Relaxed structures: Fm-3m VH2(111) on P63/mmc MoTe2(0001)

4 cells of VH2(111) on 3 of MoTe2(0001), with [1-10] along [1-100]; the film is strained by +3.9% and +3.9% in the plane and −2.5% along its normal. The learned potential PET-MAD placed the film on the substrate, for up to three pairs of terminations. DFT then relaxed up to 6 Å on each side of the interface, with the rest of the substrate held and the rest of the film rigid, and the same atoms of each slab alone.

The interface (32 H, 12 Mo, 24 Te and 16 V atoms), relaxed in r2SCAN+rVV10:
84
Lattice="0 6.1415 0 -5.3187 -3.0708 0 0 0 50.4" pbc="T T F"
Te -3.551 -2.047 7.486
Te -1.778 1.024 7.486
Te -0.005 4.094 7.486
Mo -1.78 -1.023 9.276
Mo -3.553 2.048 9.276
Mo -0.007 2.048 9.276
Te -3.552 -2.047 11.07
Te -1.779 1.024 11.07
Te -0.006 4.094 11.07
Te -1.773 -1.024 14.547
Te -3.546 2.047 14.547
Te 0 2.047 14.547
Mo -3.546 -2.047 16.343
Mo -1.773 1.024 16.343
Mo 0 4.094 16.343
Te -1.773 -1.024 18.138
Te -3.546 2.047 18.138
Te 0 2.047 18.138
Te -3.546 -2.047 21.667
Te -1.773 1.024 21.667
Te 0 4.094 21.667
Mo -1.773 -1.024 23.462
Mo -3.546 2.047 23.462
Mo 0 2.047 23.462
Te -3.546 -2.047 25.258
Te -1.773 1.024 25.258
Te 0 4.094 25.258
Te -5.31 -1.063 28.789
Te -3.557 2.014 28.787
Te -1.77 5.098 28.79
Mo -1.78 1.01 30.585
Mo -3.529 4.057 30.587
Mo -0.011 4.052 30.585
Te -5.284 -1.083 32.373
Te -1.766 -1.008 32.376
Te -3.589 1.996 32.377
H -5.302 3.027 34.703
H -2.562 1.464 34.798
H 0 3.105 34.807
H -2.704 4.503 34.804
V -4.5 -1.528 35.31
V -1.764 -0.145 35.3
V -4.329 1.535 35.299
V -1.759 3.025 35.439
H -3.527 -0.045 35.757
H -0.906 1.448 35.782
H -3.547 3.076 35.781
H -0.814 4.551 35.781
H -4.406 -1.59 37.068
H -1.753 -0.046 37.063
H -4.418 1.48 37.062
H -1.75 3.019 37.154
V -3.523 -0.05 37.549
V -0.85 1.484 37.564
V -3.527 3.007 37.563
V -0.873 4.569 37.565
H -5.292 -0.042 38.123
H -2.634 1.476 38.122
H -5.297 3.02 38.112
H -2.648 4.558 38.123
H -3.528 -0.059 39.388
H -0.869 1.476 39.388
H -3.528 3.012 39.388
H -0.869 4.547 39.388
V -5.301 -0.058 39.927
V -2.641 1.478 39.927
V -5.301 3.013 39.927
V -2.641 4.548 39.927
H -4.413 -1.593 40.456
H -1.754 -0.058 40.456
H -4.413 1.477 40.456
H -1.754 3.013 40.456
H -5.286 -0.072 41.763
H -2.627 1.464 41.763
H -5.286 2.999 41.763
H -2.627 4.534 41.763
V -4.397 -1.61 42.188
V -1.738 -0.075 42.188
V -4.397 1.461 42.188
V -1.738 2.996 42.188
H -3.512 -0.072 42.903
H -0.852 1.463 42.903
H -3.512 2.998 42.903
H -0.852 4.534 42.903

The strained slab of Fm-3m VH2(111) alone (32 H and 16 V atoms), relaxed in r2SCAN+rVV10:
48
Lattice="0 6.1415 0 -5.3187 -3.0708 0 0 0 21.6" pbc="T T F"
H -5.288 -0.057 6.626
H -2.629 1.478 6.626
H -5.288 3.013 6.626
H -2.629 4.549 6.626
V -4.403 -1.594 7.388
V -1.744 -0.058 7.388
V -4.403 1.477 7.388
V -1.744 3.012 7.388
H -3.516 -0.058 7.811
H -0.857 1.478 7.811
H -3.516 3.013 7.811
H -0.856 4.548 7.811
H -4.405 -1.592 9.115
H -1.746 -0.056 9.115
H -4.405 1.479 9.115
H -1.746 3.015 9.115
V -3.518 -0.056 9.618
V -0.859 1.48 9.618
V -3.519 3.015 9.618
V -0.859 4.55 9.618
H -5.292 -0.054 10.158
H -2.632 1.482 10.158
H -5.292 3.017 10.158
H -2.632 4.553 10.158
H -3.518 -0.048 11.428
H -0.859 1.487 11.428
H -3.518 3.022 11.428
H -0.859 4.558 11.428
V -5.291 -0.047 11.966
V -2.631 1.488 11.966
V -5.291 3.024 11.966
V -2.631 4.559 11.966
H -4.403 -1.583 12.495
H -1.744 -0.047 12.495
H -4.403 1.488 12.495
H -1.744 3.024 12.495
H -5.276 -0.061 13.802
H -2.617 1.474 13.802
H -5.276 3.01 13.802
H -2.617 4.545 13.802
V -4.388 -1.599 14.226
V -1.728 -0.064 14.226
V -4.388 1.471 14.226
V -1.728 3.007 14.226
H -3.502 -0.062 14.942
H -0.842 1.474 14.942
H -3.502 3.009 14.942
H -0.842 4.544 14.942
